Relaxed crystal structures

Li3YSb2 (P-3m1), no spin, relaxed in r2SCAN:
{"group": "P-3m1", "cell": {"a": 4.535, "c": 7.189}, "sites": [["Li", "1a", 0, 0, 0], ["Li", "2d", "1/3", "2/3", 0.1474], ["Y", "1b", 0, 0, 0.5], ["Sb", "2d", "1/3", "2/3", 0.7487]]}

Li6YBi3 (P-3m1), relaxed in r2SCAN:
{"group": "P-3m1", "cell": {"a": 4.647, "c": 11.542}, "sites": [["Y", "1a", 0, 0, 0], ["Bi", "2d", "1/3", "2/3", 0.1627], ["Bi", "1b", 0, 0, 0.5], ["Li", "2c", 0, 0, 0.2668], ["Li", "2d", "2/3", "1/3", 0.2961], ["Li", "2d", "1/3", "2/3", 0.4248]]}

Li2SrEuBi2 (P-3m1), relaxed in r2SCAN:
{"group": "P-3m1", "cell": {"a": 4.87, "c": 8.437}, "sites": [["Sr", "1a", 0, 0, 0], ["Li", "2d", "1/3", "2/3", 0.2638], ["Eu", "1b", 0, 0, 0.5], ["Bi", "2d", "1/3", "2/3", 0.7432]]}

Li2CaYbBi2 (P-3m1), relaxed in r2SCAN:
{"group": "P-3m1", "cell": {"a": 4.777, "c": 7.798}, "sites": [["Ca", "1a", 0, 0, 0], ["Li", "2d", "1/3", "2/3", 0.2583], ["Yb", "1b", 0, 0, 0.5], ["Bi", "2d", "1/3", "2/3", 0.7455]]}

Li2SrCaBi2 (P-3m1), relaxed in r2SCAN:
{"group": "P-3m1", "cell": {"a": 4.855, "c": 8.138}, "sites": [["Ca", "1a", 0, 0, 0], ["Li", "2d", "1/3", "2/3", 0.1951], ["Sr", "1b", 0, 0, 0.5], ["Bi", "2d", "1/3", "2/3", 0.7655]]}

KLi2LaBi2 (P-3m1), relaxed in r2SCAN:
{"group": "P-3m1", "cell": {"a": 4.858, "c": 9.026}, "sites": [["K", "1a", 0, 0, 0], ["Li", "2d", "1/3", "2/3", 0.2585], ["La", "1b", 0, 0, 0.5], ["Bi", "2d", "1/3", "2/3", 0.713]]}

KLi2YBi2 (P-3m1), relaxed in r2SCAN:
{"group": "P-3m1", "cell": {"a": 4.763, "c": 8.835}, "sites": [["K", "1a", 0, 0, 0], ["Li", "2d", "1/3", "2/3", 0.2852], ["Y", "1b", 0, 0, 0.5], ["Bi", "2d", "1/3", "2/3", 0.7043]]}

NaLi2LaBi2 (P-3m1), relaxed in r2SCAN:
{"group": "P-3m1", "cell": {"a": 4.821, "c": 7.76}, "sites": [["Na", "1a", 0, 0, 0], ["Li", "2d", "1/3", "2/3", 0.1558], ["La", "1b", 0, 0, 0.5], ["Bi", "2d", "1/3", "2/3", 0.7484]]}

NaLi2ScBi2 (P-3m1), relaxed in r2SCAN:
{"group": "P-3m1", "cell": {"a": 4.65, "c": 7.268}, "sites": [["Na", "1a", 0, 0, 0], ["Li", "2d", "1/3", "2/3", 0.1818], ["Sc", "1b", 0, 0, 0.5], ["Bi", "2d", "1/3", "2/3", 0.7257]]}

KLi2AcBi2 (P-3m1), relaxed in r2SCAN:
{"group": "P-3m1", "cell": {"a": 4.912, "c": 9.201}, "sites": [["K", "1a", 0, 0, 0], ["Li", "2d", "1/3", "2/3", 0.2427], ["Ac", "1b", 0, 0, 0.5], ["Bi", "2d", "1/3", "2/3", 0.7236]]}
